Relaxed structures: Pnma Ca2Sn(101) on R-3m KErTe2(10-14)

2 cells of Ca2Sn(101) on 3 of KErTe2(10-14), with [010] along [3-2-1-1]; the film is strained by +4.9% and −2.8% in the plane and −1.5% along its normal. The learned potential PET-MAD placed the film on the substrate, for up to three pairs of terminations. DFT then relaxed up to 6 Å on each side of the interface, with the rest of the substrate held and the rest of the film rigid, and the same atoms of each slab alone.

The interface (64 Ca, 18 Er, 18 K, 32 Sn and 36 Te atoms), relaxed in r2SCAN+rVV10:
168
Lattice="4.4285 9.585 0 -8.857 9.585 0 0 0 56" pbc="T T F"
Te 0.001 1.958 7.505
Te -4.427 11.543 7.505
Te 0.001 11.543 7.505
K -6.639 8.835 7.642
K -2.21 8.835 7.642
K 2.218 8.835 7.642
Te -4.43 6.11 7.899
Te -0.001 6.11 7.899
Te -4.43 15.695 7.899
Er -2.215 3.94 8.02
Er -6.644 13.525 8.02
Er -2.215 13.525 8.02
K 0 1.347 10.984
Te -2.217 4.013 10.993
Er -4.431 6.192 11.005
Er -0.003 6.192 11.005
K -4.428 10.932 10.984
K 0 10.932 10.984
Te -6.645 13.598 10.993
Te -2.217 13.598 10.993
Er -4.431 15.777 11.005
Te -6.645 8.303 11.171
Te -2.216 8.303 11.171
Te 2.212 8.303 11.171
Te -4.428 6.12 14.123
Te 0 6.12 14.123
Te -4.428 15.705 14.123
K -2.214 3.447 14.298
Er -6.643 8.239 14.298
Er -2.214 8.239 14.298
Er 2.214 8.239 14.298
K -6.643 13.032 14.298
K -2.214 13.032 14.298
Te 0 0.774 14.473
Te -4.428 10.359 14.473
Te 0 10.359 14.473
Te -6.643 8.166 17.367
Te -2.214 8.166 17.367
Te 2.214 8.166 17.367
Er 0 0.7 17.542
K -4.428 5.493 17.542
K 0 5.493 17.542
Er -4.428 10.285 17.542
Er 0 10.285 17.542
K -4.428 15.078 17.542
Te -2.214 2.82 17.716
Te -6.643 12.405 17.716
Te -2.214 12.405 17.716
Te -0.008 0.639 20.631
Te -4.454 10.212 20.639
Te 0.063 10.225 20.578
K 2.274 7.5 20.712
Er -2.16 2.791 20.757
K -2.204 7.602 20.837
Er -2.21 12.289 20.763
Er -6.659 12.362 20.772
Te -4.43 4.883 20.875
K -6.67 7.544 20.914
Te -0.003 4.929 21.005
Te -4.378 14.383 21.052
Er -4.382 4.783 23.812
Te -2.012 12.092 23.82
Te -6.828 12.232 23.794
Te -2.106 2.799 23.869
K 0.374 9.638 23.861
Er 0.028 4.949 24.145
Te 2.36 6.796 24.054
K 4.372 9.476 24.178
K -4.562 9.727 24.193
Er -4.364 14.06 24.165
Te -2.237 7.079 24.373
Te -2.169 16.221 24.55
Ca -7.586 11.748 26.794
Ca -2.518 3.324 26.953
Ca 3.008 6.723 27.012
Ca -0.439 8.011 26.977
Ca -1.586 11.921 26.952
Ca -3.94 6.812 27.057
Sn -6.749 8.513 27.06
Sn -4.578 13.079 27.055
Sn 0 5.026 27.593
Sn 2.01 9.869 27.599
Ca -2.677 15.193 28.004
Ca -4.776 10.366 28.355
Ca -4.379 18.653 29.305
Sn -2.253 9.087 29.399
Ca -6.465 13.8 29.444
Sn -0.134 13.984 29.406
Ca -1.963 6.071 29.994
Ca 0.221 10.918 29.993
Ca -0.838 2.748 30.297
Ca 1.358 7.595 30.352
Ca -5.426 7.566 30.512
Ca -3.072 12.577 30.488
Sn -4.478 15.844 30.737
Sn -6.757 10.965 30.766
Sn -0.195 5.399 32.468
Sn 2.02 10.192 32.468
Ca -1.519 8.804 32.593
Ca 0.696 13.596 32.593
Ca -6.104 13.654 32.813
Ca -3.89 18.447 32.813
Ca -4.852 10.251 33.148
Ca -2.638 15.044 33.148
Sn -4.444 7.177 33.661
Sn -2.229 11.97 33.661
Ca -0.549 2.655 34.029
Ca 1.665 7.447 34.029
Ca -1.911 6.101 35.111
Ca 0.303 10.894 35.111
Sn -6.872 11.17 35.477
Sn -4.658 15.963 35.477
Ca -6.464 8.095 35.992
Ca -4.25 12.888 35.992
Ca -2.996 9.476 36.327
Ca -0.782 14.269 36.327
Ca 1.275 4.757 36.547
Ca 3.489 9.55 36.547
Sn -2.262 3.36 36.672
Sn -0.048 8.152 36.672
Sn -4.708 7.353 38.463
Sn -2.494 12.145 38.463
Ca -6.032 10.758 38.588
Ca -3.818 15.55 38.588
Ca -1.761 6.023 38.808
Ca 0.454 10.816 38.808
Ca -0.508 2.62 39.143
Ca 1.706 7.412 39.143
Sn -6.743 13.924 39.656
Sn -4.528 18.716 39.656
Ca -2.848 9.401 40.024
Ca -0.634 14.194 40.024
Ca -6.424 8.055 41.107
Ca -4.21 12.848 41.107
Sn -2.528 3.539 41.472
Sn -0.314 8.332 41.472
Ca 0.094 5.256 41.987
Ca 2.308 10.049 41.987
Ca -7.51 11.43 42.322
Ca -5.295 16.222 42.322
Ca -3.238 6.711 42.542
Ca -1.024 11.503 42.542
Sn -4.561 10.106 42.667
Sn -2.347 14.899 42.667
Sn 1.983 4.472 44.31
Sn 4.197 9.264 44.31
Ca -1.516 3.071 44.586
Ca 0.698 7.863 44.586
Ca -6.198 7.967 44.789
Ca -3.983 12.759 44.789
Ca -2.77 9.375 45.117
Ca -0.556 14.168 45.117
Sn -2.332 6.292 45.706
Sn -0.118 11.085 45.706
Ca -7.165 11.287 45.881
Ca -4.951 16.08 45.881
Ca 0.305 5.15 46.968
Ca 2.519 9.943 46.968
Sn -4.684 10.288 47.56
Sn -2.47 15.081 47.56
Ca -2.921 3.704 47.971
Ca -4.414 7.258 47.971
Ca -0.707 8.496 47.971
Ca -2.2 12.05 47.971
Sn -0.081 2.427 48.312
Sn 2.133 7.22 48.312
Ca -7.947 8.739 48.495
Ca -5.733 13.531 48.495

The strained slab of Pnma Ca2Sn(101) alone (64 Ca and 32 Sn atoms), relaxed in r2SCAN+rVV10:
96
Lattice="4.4285 9.585 0 -8.857 9.585 0 0 0 35.84" pbc="T T F"
Ca -7.755 11.503 6.974
Ca -5.548 16.29 6.977
Sn -6.792 8.211 7.18
Sn -4.579 13.002 7.184
Ca -2.427 3.371 7.467
Ca -3.942 6.936 7.513
Ca -0.214 8.164 7.467
Ca -1.728 11.727 7.513
Sn 0.033 5.145 7.889
Sn 2.245 9.937 7.89
Ca -4.958 10.277 8.517
Ca -2.743 15.071 8.513
Ca -6.365 13.75 9.598
Ca -4.149 18.543 9.594
Sn -2.296 9.138 9.721
Sn -0.082 13.931 9.72
Ca -1.887 6.066 10.349
Ca 0.327 10.859 10.349
Ca -0.692 2.689 10.696
Ca 1.523 7.483 10.696
Ca -5.366 7.578 10.884
Ca -3.15 12.373 10.883
Sn -6.657 10.98 11.165
Sn -4.442 15.773 11.164
Sn -0.114 5.338 12.818
Sn 2.1 10.131 12.818
Ca -1.438 8.743 12.942
Ca 0.776 13.536 12.942
Ca -6.024 13.594 13.162
Ca -3.809 18.386 13.162
Ca -4.771 10.191 13.497
Ca -2.557 14.983 13.497
Sn -4.363 7.117 14.011
Sn -2.149 11.909 14.011
Ca -0.469 2.594 14.378
Ca 1.746 7.386 14.378
Ca -1.83 6.04 15.461
Ca 0.384 10.833 15.461
Sn -6.791 11.11 15.827
Sn -4.577 15.902 15.827
Ca -6.384 8.034 16.342
Ca -4.17 12.827 16.342
Ca -2.915 9.415 16.677
Ca -0.701 14.208 16.677
Ca 1.356 4.696 16.897
Ca 3.57 9.489 16.897
Sn -2.181 3.299 17.022
Sn 0.033 8.092 17.022
Sn -4.627 7.292 18.813
Sn -2.413 12.085 18.813
Ca -5.951 10.697 18.937
Ca -3.737 15.489 18.937
Ca -1.68 5.962 19.157
Ca 0.534 10.755 19.157
Ca -0.428 2.559 19.492
Ca 1.787 7.352 19.492
Sn -6.662 13.863 20.006
Sn -4.448 18.655 20.006
Ca -2.768 9.34 20.373
Ca -0.554 14.133 20.373
Ca -6.344 7.994 21.456
Ca -4.13 12.787 21.456
Sn -2.448 3.478 21.822
Sn -0.233 8.271 21.822
Ca 0.174 5.196 22.337
Ca 2.388 9.988 22.337
Ca -7.429 11.369 22.672
Ca -5.215 16.162 22.672
Ca -3.158 6.65 22.892
Ca -0.943 11.443 22.892
Sn -4.481 10.045 23.017
Sn -2.266 14.838 23.017
Sn -6.793 13.996 24.66
Sn -4.579 18.789 24.66
Ca -1.435 3.01 24.936
Ca 0.779 7.802 24.936
Ca -6.117 7.906 25.139
Ca -3.903 12.698 25.139
Ca -2.689 9.314 25.466
Ca -0.475 14.107 25.466
Sn -2.252 6.231 26.056
Sn -0.037 11.024 26.056
Ca -7.084 11.227 26.23
Ca -4.87 16.019 26.23
Ca 0.386 5.09 27.317
Ca 2.6 9.882 27.317
Sn -4.604 10.227 27.91
Sn -2.39 15.02 27.91
Ca -2.841 3.643 28.321
Ca -4.334 7.197 28.32
Ca -0.626 8.435 28.321
Ca -2.119 11.989 28.32
Sn 0 2.366 28.661
Sn 2.214 7.159 28.661
Ca -7.867 8.678 28.845
Ca -5.652 13.471 28.845
